Relaxed surfaces of TeV7 (Pm-3)

Miller indices refer to the conventional cell with roughly a = 4.8 Å. A slab's termination, or an adsorbate's site, needn't be the most stable one. Unless it was free, the lattice is the bulk crystal's, which may come from another functional.

A (100) slab (3 Te and 21 V atoms, net moment 2.3 μB), relaxed in r2SCAN with the first 8 atoms held:
24
Lattice="4.8344 0 0 0 4.8344 0 0 0 27.7977" pbc="T T F"
Te 0 0 12.114
V 2.417 1.265 12.114
V 2.417 3.569 12.114
V 0 2.417 13.38
V 1.265 0 14.532
V 3.569 0 14.532
V 2.417 2.417 14.532
V 0 2.417 15.683
Te 0 0 7.017
V 2.417 1.258 7.613
V 2.417 3.577 7.613
V 0 2.417 8.489
V 1.233 0 9.659
V 3.601 0 9.659
V 2.417 2.417 9.807
V 0 2.417 10.832
Te 0 0 16.922
V 2.417 1.262 16.956
V 2.417 3.573 16.956
V 0 2.417 18.266
V 1.241 0 19.298
V 3.593 0 19.298
V 2.417 2.417 19.447
V 0 2.417 20.527

A (211) slab (6 Te and 42 V atoms, net moment 7.2 μB), relaxed in r2SCAN:
48
Lattice="6.8368 0 0 0 8.3734 0 0 0 25.4613" pbc="T T F"
V 4.527 7.753 7.443
Te 6.665 2.688 7.531
V 2.368 3.757 7.518
V 4.92 4.849 7.842
V 0.15 6.788 7.804
V 1.689 0.563 7.852
V 4.067 2.17 8.35
V 2.712 6.284 8.371
V 6.008 0.682 9.295
V 0.904 4.896 9.286
V 1.63 2.133 9.743
V 5.157 6.264 9.7
V 3.422 4.196 9.796
Te 3.431 0.022 9.858
V 5.938 3.442 10.242
V 0.818 7.693 10.228
V 4.311 2.149 11.212
V 2.61 6.249 11.282
V 6.829 1.386 11.719
V 1.699 3.439 11.677
Te 0.007 5.557 11.751
V 5.166 7.695 11.81
V 4.243 4.935 12.226
V 2.511 0.688 12.284
V 6.013 3.439 13.235
V 0.908 7.686 13.177
V 5.09 0.678 13.652
Te 3.412 2.816 13.711
V 3.427 6.987 13.743
V 1.719 4.935 13.785
V 0.809 2.124 14.179
V 5.945 6.224 14.249
V 2.6 0.681 15.233
V 4.317 4.932 15.219
Te 6.824 8.351 15.603
V 6.833 4.177 15.666
V 1.789 6.24 15.718
V 5.098 2.11 15.761
V 2.515 3.477 16.175
V 4.247 7.692 16.167
V 0.707 2.09 17.091
V 6.188 6.204 17.112
V 5.335 3.525 17.62
V 1.729 7.811 17.61
V 3.269 1.585 17.657
V 1.051 4.617 17.943
Te 3.59 5.685 17.931
V 5.729 0.62 18.018

A (221) slab (7 Te and 49 V atoms, net moment 2 μB), relaxed in r2SCAN with the first 21 atoms held:
56
Lattice="6.8368 0 0 3.4184 10.2552 0 0 0 25.8023" pbc="T T F"
V 8.546 9.739 10.887
V 7.651 3.147 11.233
V 6.837 5.697 11.271
V 6.022 8.248 11.309
V 5.128 1.656 11.655
V 0.895 0.298 12.039
V 2.524 5.399 12.114
Te 3.418 7.976 12.076
V 5.128 4.042 12.498
V 7.651 7.705 12.844
V 3.418 0 12.882
V 2.604 2.55 12.92
V 5.128 6.214 13.266
Te 6.837 2.279 13.688
V 7.732 4.856 13.65
V 9.36 9.957 13.726
V 5.128 8.6 14.11
V 4.233 2.007 14.456
V 3.418 4.558 14.494
V 2.604 7.108 14.532
V 1.709 0.516 14.878
V 6.207 2.397 7.492
V 1.563 0.654 7.857
V 4.054 4.304 8.013
V 9.382 9.767 8.14
V 3.394 6.879 8.209
V 1.708 2.845 8.516
Te 6.817 9.021 8.705
V 4.321 1.529 8.801
V 6.107 6.31 8.816
V 8.486 5.106 9.42
V 6.019 3.751 9.603
V 4.185 8.852 9.61
V 6.824 1.2 9.669
V 8.561 7.349 10.058
V 4.338 6.012 10.361
V 2.537 0.793 10.489
Te 3.436 3.411 10.522
Te 6.824 6.844 15.253
V 7.7 9.441 15.256
V 5.932 4.267 15.381
V 1.688 2.919 15.695
V 6.048 1.395 16.148
V 4.246 6.528 16.149
V 3.442 9.072 16.063
V 1.756 5.136 16.373
V 4.209 3.794 16.859
V 5.945 8.777 16.896
Te 3.397 1.202 17.029
V 8.568 7.509 17.21
V 0.825 0.596 17.625
V 6.816 3.363 17.569
V 6.103 5.97 17.712
V 8.74 9.777 17.968
V 4.162 8.221 18.349
Te 3.309 5.623 18.695

A (310) slab (7 Te and 49 V atoms, net moment 5.6 μB), relaxed in r2SCAN:
56
Lattice="4.8344 0 0 0 15.2876 0 0 0 25.2613" pbc="T T F"
V 2.429 0.2 7.729
V 0.011 3.869 7.783
Te 4.813 10.612 7.826
V 0.006 13.364 7.796
V 2.429 2.931 8.144
V 2.415 5.327 8.332
V 0.012 2.056 8.473
V 1.264 8.492 9.012
V 3.554 8.454 8.991
V 2.407 11.1 9.162
V 0.007 15.038 9.24
Te 0.004 6.099 9.412
V 2.423 13.763 9.463
V 2.427 1.14 9.878
V 4.83 12.625 9.955
V 1.253 3.843 10.392
V 3.589 3.834 10.397
V 2.423 6.47 10.735
V 0.001 10.254 10.705
V 2.419 9.214 11.115
Te 0.008 1.57 11.198
V 0 8.062 11.426
V 2.411 11.85 11.369
V 1.275 14.519 11.878
V 3.565 14.529 11.873
V 4.831 5.661 12.184
V 2.423 1.949 12.354
V 2.417 4.586 12.631
Te 0 12.23 12.631
V 2.412 7.224 12.908
V 0.003 3.511 13.077
V 1.269 9.931 13.389
V 3.56 9.941 13.383
V 0 1.11 13.836
V 2.423 12.611 13.892
Te 4.826 7.603 14.063
V 2.415 15.246 14.147
V 2.411 2.703 14.526
V 4.834 14.207 14.556
V 1.246 5.339 14.864
V 3.581 5.329 14.869
V 0.004 11.835 15.306
V 2.408 8.032 15.384
Te 4.83 3.073 15.85
V 2.411 10.698 15.798
V 4.827 9.423 16.021
V 2.427 13.361 16.099
V 3.571 0.68 16.249
V 1.281 0.719 16.27
V 4.823 7.117 16.788
V 2.42 3.846 16.929
V 2.406 6.242 17.118
Te 0.021 13.848 17.435
V 4.824 5.303 17.479
V 2.405 8.973 17.532
V 4.828 11.096 17.465

A (310) slab (7 Te and 49 V atoms, net moment 5.3 μB), relaxed in r2SCAN with the first 20 atoms held:
56
Lattice="4.8344 0 0 0 15.2876 0 0 0 24.8612" pbc="T T F"
V 0 10.265 10.738
V 2.417 6.515 10.774
Te 0 1.529 11.102
V 2.417 9.173 11.102
V 2.417 11.83 11.43
V 0 8.08 11.466
V 1.265 14.523 11.866
V 3.569 14.523 11.866
V 2.417 1.929 12.302
V 0 5.679 12.266
V 2.417 4.586 12.631
Te 0 12.23 12.631
V 0 3.494 12.995
V 2.417 7.244 12.959
V 1.265 9.937 13.395
V 3.569 9.937 13.395
V 0 1.093 13.795
V 2.417 12.63 13.831
V 2.417 0 14.159
Te 0 7.644 14.159
V 1.181 13.126 7.632
V 3.653 13.126 7.632
V 2.417 0.336 7.672
V 0 3.965 7.775
Te 0 10.597 7.82
V 2.417 3.031 8.123
V 2.417 5.386 8.314
V 0 2.097 8.457
V 1.281 8.478 9.022
V 3.554 8.478 9.022
V 0 14.976 9.045
V 2.417 11.085 9.194
Te 0 6.126 9.477
V 2.417 13.797 9.635
V 2.417 1.17 9.851
V 0 12.614 9.934
V 1.248 3.85 10.402
V 3.587 3.85 10.402
V 2.417 2.696 14.489
V 0 14.183 14.547
V 1.265 5.362 14.921
V 3.57 5.362 14.921
V 0 11.8 15.347
V 2.417 8.1 15.391
V 2.417 10.737 15.737
Te 0 3.066 15.767
V 0 9.561 16.002
V 2.417 13.416 16.038
V 1.278 0.723 16.231
V 3.557 0.723 16.231
V 0 7.255 16.794
V 2.417 3.703 16.874
V 2.417 6.221 17.177
Te 0 13.795 17.347
V 0 5.133 17.605
V 2.417 8.824 17.597

A (311) slab (7 Te and 49 V atoms, net moment 6.3 μB), relaxed in r2SCAN with the first 21 atoms held:
56
Lattice="6.8368 0 0 3.4184 11.3376 0 0 0 24.7633" pbc="T T F"
V 3.418 3.092 10.577
V 5.128 5.129 10.89
V 5.942 2.283 10.958
V 6.022 7.952 10.958
Te 3.418 7.215 11.306
V 4.313 0.809 11.653
V 7.651 6.478 11.653
V 8.546 9.3 11.721
V 0 0 12.034
V 1.709 2.037 12.347
V 2.604 4.859 12.416
V 5.942 10.528 12.416
Te 6.837 4.123 12.763
V 4.233 3.386 13.11
V 4.313 9.055 13.11
V 5.128 6.208 13.179
V 6.837 8.246 13.492
V 8.546 10.283 13.805
V 6.022 1.767 13.874
V 2.524 7.436 13.874
Te 3.418 1.031 14.221
V 8.687 6.994 7.39
V 7.871 10.008 7.437
V 3.525 9.103 7.668
V 5.101 11.165 8.046
Te 6.699 2.026 8.126
V 6.115 8.374 8.2
V 2.382 3.176 8.266
V 4.966 4.138 8.795
V 4.371 7 8.814
V 4.14 1.356 8.872
V 6.886 6.074 9.062
V 8.537 8.191 9.402
V 2.579 5.434 9.544
V 9.417 11.053 9.502
Te 6.838 10.305 9.913
V 1.639 1.058 10.214
V 7.694 3.862 10.248
V 4.24 9.541 10.196
V 0.812 0.282 14.492
V 1.715 3.134 14.649
V 7.719 5.964 14.618
V 3.443 5.148 14.913
V 6.027 9.981 15.199
V 5.978 4.321 15.316
V 5.18 7.227 15.332
V 4.191 2.85 15.942
V 7.648 8.524 15.854
Te 3.463 9.32 15.906
V 4.958 0.019 16.102
V 6.768 2.171 16.448
V 2.614 6.754 16.483
V 1.773 4.126 16.741
V 2.369 1.409 16.751
V 4.419 4.889 17.27
Te 6.865 6.277 17.344

A (210) slab (5 Te and 35 V atoms, net moment 2.4 μB), relaxed in r2SCAN with the first 16 atoms held:
40
Lattice="4.8344 0 0 0 10.81 0 0 0 24.8041" pbc="T T F"
V 2.417 1.596 10.472
V 1.265 4.324 10.523
V 3.569 4.324 10.523
V 2.417 9.729 10.523
V 2.417 7.052 10.574
V 0 8.699 11.038
Te 0 2.162 11.604
V 0 6.435 12.17
V 2.417 8.082 12.634
V 1.265 0 12.685
V 3.569 0 12.685
V 2.417 2.728 12.736
V 2.417 5.405 12.685
V 0 4.375 13.2
Te 0 8.648 13.766
V 0 2.111 14.332
Te 0 0.002 7.138
V 0 4.224 7.896
V 2.417 3.186 8.313
V 2.417 0.454 8.438
V 2.417 5.667 8.353
V 1.265 8.739 8.538
V 3.57 8.739 8.538
V 0 2.201 8.932
Te 0 6.502 9.38
V 0 10.757 9.98
V 2.417 1.018 14.804
V 2.417 3.763 14.813
V 1.249 6.473 14.818
V 3.585 6.473 14.818
V 2.417 9.178 14.945
V 0 10.781 15.526
Te 0 4.313 16.012
V 0 8.529 16.425
V 1.203 1.98 16.75
V 3.632 1.98 16.75
V 2.417 5.253 16.981
V 2.417 10.302 16.989
V 2.417 7.62 17.13
V 0 6.663 17.425

A (301) slab (7 Te and 49 V atoms, net moment 10.8 μB), relaxed in r2SCAN with the first 20 atoms held:
56
Lattice="4.8344 0 0 0 15.2876 0 0 0 24.8612" pbc="T T F"
V 2.417 10.373 10.738
V 0 6.479 10.774
V 1.265 3.822 11.102
V 3.569 3.822 11.102
V 0 1.165 11.43
V 2.417 12.558 11.466
V 2.417 6.115 11.866
Te 0 13.759 11.866
V 0 11.066 12.302
V 2.417 14.959 12.266
V 1.265 8.408 12.631
V 3.569 8.408 12.631
V 2.417 1.857 12.995
V 0 5.751 12.959
Te 0 3.058 13.395
V 2.417 10.701 13.395
V 0 0.364 13.831
V 2.417 4.258 13.795
V 1.265 12.994 14.159
V 3.569 12.994 14.159
Te 0 0.001 7.059
V 2.417 7.776 7.318
V 0 12.557 7.662
V 2.417 0.69 8.007
V 1.23 10.017 8.182
V 3.605 10.017 8.182
V 0 7.434 8.413
Te 0 4.613 8.557
V 2.417 3.283 8.71
V 2.417 12.268 8.773
V 0 1.863 9.173
V 2.417 5.815 9.31
V 1.251 14.473 9.596
V 3.584 14.473 9.596
V 2.417 8.004 9.908
V 0 11.876 9.869
V 2.417 1.498 10.347
Te 0 9.185 10.418
V 2.417 6.44 14.53
V 0 10.375 14.546
Te 0 7.633 14.859
V 2.417 0.023 14.973
V 0 4.943 15.407
V 2.417 8.819 15.377
V 1.215 2.33 15.609
V 3.619 2.33 15.609
V 2.417 11.094 15.877
V 0 15.1 16.106
V 2.417 4.473 16.51
V 2.417 13.566 16.541
Te 0 12.27 16.761
V 0 9.429 16.862
V 1.29 6.73 17.055
V 3.544 6.73 17.055
V 2.417 1.108 17.316
V 0 3.838 17.485

A (201) slab (5 Te and 35 V atoms, net moment 1.2 μB), relaxed in r2SCAN with the first 15 atoms held:
40
Lattice="4.8344 0 0 0 10.81 0 0 0 25.3192" pbc="T T F"
V 2.417 1.03 11.038
Te 0 2.162 11.604
V 0 4.89 11.553
V 1.265 7.567 11.604
V 3.569 7.567 11.604
V 0 10.244 11.655
V 2.417 3.294 12.17
V 2.417 9.729 12.685
V 2.417 5.354 13.2
V 0 9.214 13.715
V 1.265 1.081 13.766
V 3.569 1.081 13.766
V 0 3.758 13.817
Te 0 6.486 13.766
V 2.417 7.618 14.332
Te 0 4.397 7.062
V 0 1.638 7.348
V 1.214 10.022 7.434
V 3.621 10.022 7.434
V 2.417 5.017 8.092
V 2.417 1.187 8.32
V 2.417 7.47 8.975
V 0 0.596 9.405
V 0 5.897 9.44
Te 0 8.611 9.397
V 1.253 3.231 9.474
V 3.581 3.231 9.474
V 2.417 9.773 10.026
V 2.417 5.416 10.522
V 2.417 3.212 14.838
V 2.417 9.752 15.224
V 1.225 5.359 15.796
V 3.61 5.359 15.796
V 0 2.838 15.986
V 0 7.926 16.021
V 2.417 1.29 16.218
Te 0 10.767 16.177
V 2.417 7.298 17.029
V 2.417 3.863 17.335
V 0 5.991 17.81

A (311) slab (7 Te and 49 V atoms, net moment 4 μB), relaxed in r2SCAN with the first 21 atoms held:
56
Lattice="6.8368 0 0 3.4184 11.3376 0 0 0 24.416" pbc="T T F"
V 7.651 4.417 10.543
V 7.732 10.086 10.543
V 8.546 7.239 10.611
V 3.418 9.276 10.924
V 5.128 11.313 11.237
V 2.604 2.798 11.306
V 5.942 8.467 11.306
Te 6.837 2.061 11.653
V 4.233 1.325 12
V 4.313 6.994 12
V 5.128 4.147 12.069
V 6.837 6.184 12.382
V 8.546 8.221 12.695
V 2.524 5.375 12.763
V 9.441 11.044 12.763
Te 6.837 10.307 13.11
V 1.709 1.055 13.526
V 7.732 3.901 13.458
V 4.233 9.57 13.458
V 3.418 3.092 13.839
V 5.128 5.129 14.152
Te 10.243 11.31 7.148
V 5.094 2.149 7.664
V 4.521 4.95 7.789
V 6.948 4.15 8.026
V 7.543 10.807 7.953
V 8.669 6.139 8.337
V 2.684 3.337 8.41
Te 6.738 8.183 8.524
V 9.351 9.048 8.545
V 0.883 1.873 9.071
V 5.046 10.274 9.145
V 4.154 7.548 9.237
V 3.431 1.076 9.501
V 5.943 0.248 9.822
V 5.195 3.087 9.758
V 6.026 5.9 9.921
Te 3.426 5.136 10.257
V 5.958 2.298 14.237
V 6.019 7.973 14.238
Te 3.414 7.233 14.512
V 7.651 6.462 14.859
V 4.259 0.795 14.997
V 8.485 9.281 15.01
V 10.222 11.332 15.306
V 2.675 4.822 15.525
V 5.921 10.475 15.639
V 1.833 2.033 15.663
V 4.289 3.319 16.187
Te 6.927 4.165 16.245
V 5.03 6.259 16.422
V 4.132 9.064 16.372
V 6.702 8.235 16.758
V 6 1.564 16.871
V 2.289 7.437 16.955
V 8.448 10.277 17.093

A (100) slab (6 Te and 42 V atoms, net moment 1 μB), relaxed in r2SCAN:
48
Lattice="4.8344 0 0 0 9.6687 0 0 0 29.0631" pbc="T T F"
Te 0 9.634 7.116
V 2.417 1.069 7.678
V 2.417 4.084 7.747
V 0 2.554 8.507
V 0 7.087 8.486
V 2.417 2.434 9.608
V 2.417 7.2 9.607
V 1.266 9.65 9.711
V 3.568 9.65 9.711
V 1.223 4.838 9.783
V 3.611 4.838 9.783
V 0 2.395 10.823
V 0 7.229 10.803
V 2.417 1.244 12.099
V 2.417 3.563 12.106
V 2.417 6.094 12.119
V 2.417 8.391 12.098
Te 0 9.647 12.1
Te 0 4.818 12.174
V 0 2.392 13.39
V 0 7.245 13.38
V 2.417 2.407 14.535
V 2.417 7.242 14.529
V 1.268 9.656 14.503
V 3.567 9.656 14.503
V 1.268 4.821 14.56
V 3.567 4.821 14.56
V 0 2.41 15.683
V 0 7.226 15.673
V 2.417 1.26 16.944
Te 0 9.652 16.889
V 2.417 3.557 16.965
Te 0 4.813 16.963
V 2.417 6.079 16.965
V 2.417 8.397 16.957
V 0 7.23 18.24
V 0 2.395 18.26
V 1.223 0.004 19.28
V 3.611 0.004 19.28
V 1.266 4.816 19.352
V 3.568 4.816 19.352
V 2.417 2.366 19.456
V 2.417 7.268 19.455
V 0 2.253 20.577
V 0 7.388 20.557
V 2.417 8.919 21.316
V 2.417 5.903 21.385
Te 0 4.8 21.947

A (110) slab (6 Te and 42 V atoms, net moment 1 μB), relaxed in r2SCAN:
48
Lattice="6.8368 0 0 0 9.6687 0 0 0 24.8152" pbc="T T F"
Te 6.738 9.626 7.08
V 3.726 7.183 7.466
V 2.698 4.752 8.143
V 2.614 9.615 8.077
V 0.681 7.132 8.231
V 0.637 2.4 8.283
V 5.144 1.337 9.03
V 5.188 3.608 9.117
V 5.179 8.422 9.085
V 5.178 6.024 9.175
V 2.527 7.254 9.689
V 0.813 0.004 9.764
V 2.507 2.464 9.751
V 0.819 4.86 9.793
Te 3.409 0.029 10.692
V 0.025 2.464 10.703
V 0.044 7.269 10.686
Te 3.384 4.847 10.777
V 6.029 0.017 11.451
V 6.028 4.863 11.532
V 4.302 2.435 11.611
V 4.31 7.279 11.591
V 1.722 1.283 12.385
V 1.697 3.589 12.442
V 1.696 6.118 12.43
V 1.721 8.423 12.373
V 5.946 2.445 13.224
V 5.954 7.269 13.205
V 4.227 0.028 13.283
V 4.226 4.851 13.365
Te 0.034 0.013 14.038
V 3.374 2.434 14.129
Te 0.01 4.863 14.124
V 3.393 7.298 14.113
V 2.6 0.025 15.022
V 0.891 2.42 15.126
V 2.606 4.838 15.052
V 0.911 7.298 15.065
V 5.078 1.19 15.64
V 5.076 3.588 15.73
V 5.067 8.442 15.698
V 5.111 6.171 15.785
V 2.781 7.234 16.532
V 2.737 2.298 16.585
V 0.804 4.781 16.738
V 0.72 9.586 16.673
V 6.529 2.349 17.349
Te 3.517 4.791 17.736

A (221) slab (7 Te and 49 V atoms, net moment 7.4 μB), relaxed in r2SCAN with the first 20 atoms held:
56
Lattice="6.8368 0 0 3.4184 10.2552 0 0 0 25.4563" pbc="T T F"
V 7.651 3.147 10.849
V 6.837 5.697 10.887
V 6.022 8.248 10.925
V 5.128 1.656 11.271
V 0.895 0.298 11.655
V 2.524 5.399 11.73
Te 3.418 7.976 11.693
V 5.128 4.042 12.114
V 3.418 0 12.498
V 2.604 2.55 12.536
V 7.651 7.705 12.46
V 5.128 6.214 12.882
Te 6.837 2.279 13.304
V 7.732 4.856 13.266
V 9.36 9.957 13.342
V 5.128 8.6 13.726
V 4.233 2.007 14.072
V 3.418 4.558 14.11
V 2.604 7.108 14.148
V 1.709 0.516 14.494
V 1.452 0.397 7.488
V 4.06 4.469 7.665
V 3.371 6.916 7.715
V 9.405 9.608 7.784
V 1.48 2.924 8.18
Te 6.825 8.984 8.325
V 4.37 1.484 8.42
V 6.084 6.314 8.509
V 8.531 5.122 9.013
V 6.759 1.212 9.231
V 4.203 8.81 9.222
V 5.998 3.792 9.263
V 8.545 7.313 9.682
V 4.32 5.997 10.012
V 2.519 0.792 10.076
Te 3.419 3.389 10.111
V 8.518 9.741 10.476
Te 6.827 6.848 14.887
V 7.7 9.445 14.874
V 5.93 4.262 15.009
V 1.696 2.918 15.289
V 6.063 1.377 15.713
V 3.449 9.082 15.679
V 4.236 6.522 15.777
V 1.727 5.137 16.057
V 4.171 3.812 16.454
V 5.907 8.782 16.533
Te 3.44 1.21 16.647
V 8.613 7.521 16.832
V 0.885 0.706 17.251
V 6.714 3.253 17.279
V 6.129 5.955 17.346
V 8.77 9.776 17.622
V 1.882 3.36 17.908
V 4.175 8.318 17.993
Te 3.416 5.675 18.383

A (110) slab (3 Te and 21 V atoms, net moment 3.2 μB), relaxed in r2SCAN with the first 8 atoms held:
24
Lattice="4.8344 0 0 0 6.8368 0 0 0 24.0008" pbc="T T F"
V 2.417 0 10.698
Te 0 3.418 10.698
V 0 6.022 11.513
V 2.417 4.313 11.593
V 1.265 1.709 12.408
V 3.569 1.709 12.408
V 2.417 5.942 13.222
V 0 4.233 13.302
Te 0 6.759 7.093
V 2.417 3.55 7.414
V 0 2.572 8.142
V 2.417 0.7 8.163
V 1.256 5.175 9.1
V 3.579 5.175 9.1
V 2.417 2.518 9.7
V 0 0.829 9.796
Te 0 0.016 14.095
V 2.417 3.387 14.092
V 2.417 0.937 15.03
V 0 2.617 15.098
V 1.274 5.046 15.7
V 3.56 5.046 15.7
V 2.417 2.685 16.476
V 0 0.733 16.724

A (320) slab (8 Te and 56 V atoms, net moment 9.2 μB), relaxed in r2SCAN with the first 24 atoms held:
64
Lattice="4.8344 0 0 0 17.4306 0 0 0 24.904" pbc="T T F"
V 1.265 7.374 10.632
V 3.569 7.374 10.632
V 0 11.779 10.601
Te 0 16.09 10.632
V 0 2.97 10.664
V 2.417 4.661 10.92
V 2.417 2.011 11.302
V 2.417 16.792 11.685
V 0 1.053 11.941
Te 0 5.363 11.973
V 0 9.674 12.004
V 1.265 14.079 11.973
V 3.569 14.079 11.973
V 2.417 11.365 12.261
V 2.417 8.715 12.643
V 2.417 6.065 13.026
V 1.265 3.352 13.314
V 3.569 3.352 13.314
V 0 7.757 13.282
Te 0 12.067 13.314
V 0 16.378 13.345
V 2.417 0.639 13.602
V 2.417 15.419 13.984
V 2.417 12.769 14.367
V 2.417 16.962 7.431
V 2.417 14.094 7.676
Te 0 2.678 7.823
V 0 16.005 7.943
V 0 6.922 8.063
V 1.228 11.617 8.168
V 3.606 11.617 8.168
V 2.417 8.363 8.26
V 2.417 5.977 8.594
V 2.417 3.243 9.052
V 0 13.767 9.14
Te 0 9.401 9.216
V 0 5.069 9.33
V 1.256 0.714 9.399
V 3.579 0.714 9.399
V 2.417 15.449 9.493
V 2.417 12.808 9.99
V 2.417 10.099 10.342
Te 0 1.366 14.64
V 1.248 10.026 14.636
V 3.587 10.026 14.636
V 0 5.646 14.678
V 0 14.448 14.656
V 2.417 7.342 14.925
V 2.417 4.602 15.244
V 2.417 1.992 15.745
V 1.245 16.726 15.847
V 3.589 16.726 15.847
V 0 12.365 15.981
V 0 3.715 16.125
Te 0 8.004 16.081
V 2.417 14.227 16.27
V 2.417 11.434 16.613
V 2.417 8.999 17.019
V 1.336 5.818 17.144
V 3.498 5.818 17.144
V 0 10.518 17.196
V 0 1.597 17.36
Te 0 14.797 17.48
V 2.417 3.388 17.618

A (201) slab (5 Te and 35 V atoms, net moment 0.2 μB), relaxed in r2SCAN with the first 16 atoms held:
40
Lattice="4.8344 0 0 0 10.81 0 0 0 24.8549" pbc="T T F"
Te 0 2.162 10.523
V 0 4.89 10.472
V 1.265 7.567 10.523
V 3.569 7.567 10.523
V 0 10.244 10.574
V 2.417 3.294 11.089
V 2.417 9.729 11.604
V 2.417 5.354 12.119
V 0 9.214 12.634
V 1.265 1.081 12.685
V 3.569 1.081 12.685
V 0 3.758 12.736
Te 0 6.486 12.685
V 2.417 7.618 13.251
V 2.417 3.243 13.766
V 2.417 9.678 14.281
V 2.417 1.341 7.335
V 2.417 7.233 8.094
Te 0 8.686 8.108
V 0 0.661 8.301
V 1.211 3.303 8.444
V 3.623 3.303 8.444
V 0 5.867 8.364
V 2.417 9.724 9.015
V 2.417 5.365 9.488
V 2.417 1.028 9.896
Te 0 0.011 14.777
V 0 2.76 14.862
V 1.244 5.38 14.909
V 3.59 5.38 14.909
V 0 8.079 14.894
V 2.417 1.121 15.441
V 2.417 7.587 15.893
V 2.417 3.258 16.32
V 1.231 9.676 16.877
V 3.604 9.676 16.877
V 0 1.507 17.008
V 0 7.085 16.969
V 2.417 5.71 17.335
Te 0 4.277 17.381

A (302) slab (8 Te and 56 V atoms, net moment 7.9 μB), relaxed in r2SCAN with the first 24 atoms held:
64
Lattice="4.8344 0 0 0 17.4306 0 0 0 24.9986" pbc="T T F"
V 2.417 0.67 10.632
V 1.265 9.386 10.632
V 3.569 9.386 10.632
V 2.417 13.696 10.601
V 2.417 5.075 10.664
V 0 12.036 11.015
Te 0 14.749 11.302
V 0 0.032 11.59
V 2.417 6.992 11.941
V 1.265 2.682 11.973
V 3.569 2.682 11.973
V 2.417 11.397 11.973
V 2.417 15.802 12.004
V 0 5.332 12.355
Te 0 8.045 12.643
V 0 10.758 12.931
V 2.417 0.288 13.282
V 2.417 4.693 13.314
V 2.417 9.098 13.345
V 1.265 13.408 13.314
V 3.569 13.408 13.314
V 0 16.058 13.696
Te 0 1.341 13.984
V 0 4.054 14.272
Te 0 17.342 7.132
V 0 2.753 7.625
V 2.417 0.857 8.132
V 1.228 5.404 8.077
V 3.607 5.404 8.077
V 2.417 9.389 8.145
V 2.417 14.214 8.06
V 0 7.966 8.317
Te 0 10.779 8.4
V 0 13.481 8.949
V 2.417 2.968 9.204
V 2.417 7.346 9.312
V 2.417 11.752 9.395
V 1.269 16.139 9.387
V 3.566 16.139 9.387
V 0 1.311 9.614
Te 0 4.007 10.016
V 0 6.739 10.262
V 2.417 11.012 14.627
V 2.417 2.411 14.737
V 1.25 6.687 14.695
V 3.584 6.687 14.695
V 2.417 15.368 14.666
V 0 9.344 15.01
Te 0 12.082 15.283
V 0 14.821 15.667
V 2.417 4.362 15.9
V 1.271 17.366 15.885
V 3.563 17.366 15.885
V 2.417 8.749 15.978
V 2.417 13.115 16.097
V 0 2.574 16.372
Te 0 5.298 16.914
V 0 8.147 16.971
V 2.417 1.774 17.24
V 2.417 6.735 17.16
V 1.209 10.671 17.222
V 3.626 10.671 17.222
V 2.417 15.213 17.214
V 0 13.432 17.645

A (111) slab (8 Te and 56 V atoms, net moment 14.5 μB), relaxed in r2SCAN:
64
Lattice="6.8368 0 0 0 11.8417 0 0 0 25.7245" pbc="T T F"
V 6.834 11.84 7.397
V 4.161 0.566 8.146
V 1.827 2.024 8.127
V 0.733 6.547 8.146
V 5.299 7.932 8.082
V 0.819 9.229 8.118
V 4.249 3.366 8.158
Te 0.016 3.967 8.484
Te 3.404 9.845 8.504
V 1.679 0.064 9.332
V 5.926 1.461 9.324
V 6.022 10.327 9.342
V 2.612 4.423 9.384
V 5.155 5.966 9.412
V 2.474 7.344 9.4
V 3.406 1.992 10.067
V 0.001 7.876 10.127
V 0.867 2.531 10.787
V 5.188 3.912 10.783
V 0.802 5.394 10.784
V 4.275 8.432 10.764
V 1.733 9.821 10.771
V 4.197 11.333 10.779
Te 6.823 0.008 11.471
Te 3.425 5.909 11.501
V 2.597 0.459 12.119
V 5.139 2.03 12.13
V 2.514 3.432 12.137
V 6.022 6.371 12.134
V 1.722 7.943 12.121
V 5.919 9.363 12.115
V 3.41 9.871 12.849
V 0.009 3.944 12.876
V 0.821 1.514 13.606
V 4.337 4.453 13.61
V 1.696 5.872 13.604
V 4.233 7.445 13.591
V 0.904 10.383 13.588
V 5.117 11.785 13.595
Te 6.83 7.906 14.224
Te 3.432 1.965 14.253
V 6.058 2.483 14.945
V 2.616 8.422 14.941
V 5.067 9.904 14.941
V 2.552 11.285 14.938
V 1.685 3.994 14.954
V 5.98 5.383 14.961
V 3.418 5.939 15.597
V 0.012 11.824 15.658
V 0.945 6.471 16.324
V 5.1 7.849 16.313
V 0.806 9.392 16.34
V 4.329 0.513 16.401
V 1.739 1.909 16.393
V 4.233 3.488 16.382
Te 0.015 3.971 17.22
Te 3.402 9.848 17.241
V 6.094 1.407 17.579
V 2.6 4.586 17.606
V 4.956 5.884 17.642
V 2.686 7.268 17.579
V 6.006 10.45 17.566
V 1.592 11.792 17.598
V 3.422 1.976 18.328

A (111) slab (4 Te and 28 V atoms, net moment 3.7 μB), relaxed in r2SCAN with the first 12 atoms held:
32
Lattice="6.8368 0 0 3.4184 5.9209 0 0 0 24.9939" pbc="T T F"
V 2.604 0.47 10.802
V 5.128 2.02 10.802
V 2.524 3.431 10.802
Te 0 0 11.467
V 7.732 2.49 12.132
V 5.128 3.901 12.132
V 7.651 5.451 12.132
V 3.418 1.974 12.862
V 1.709 0.046 13.593
V 5.942 1.457 13.593
V 2.604 4.417 13.593
Te 6.837 3.947 14.258
V 0 0 7.38
V 5.988 2.59 8.103
V 8.437 3.89 8.103
V 6.086 5.361 8.103
Te 3.418 1.974 8.587
V 7.619 1.498 9.333
V 4.325 4.495 9.333
V 8.567 5.849 9.333
V 6.837 3.947 10.049
V 4.269 0.569 14.951
V 1.776 1.939 14.951
V 4.209 3.413 14.951
V 0 0 15.626
V 6.016 2.406 16.353
V 8.582 4.008 16.353
V 5.912 5.429 16.353
Te 3.418 1.974 17.307
V 5.246 0.019 17.542
V 0.812 1.368 17.542
V 4.197 4.534 17.542
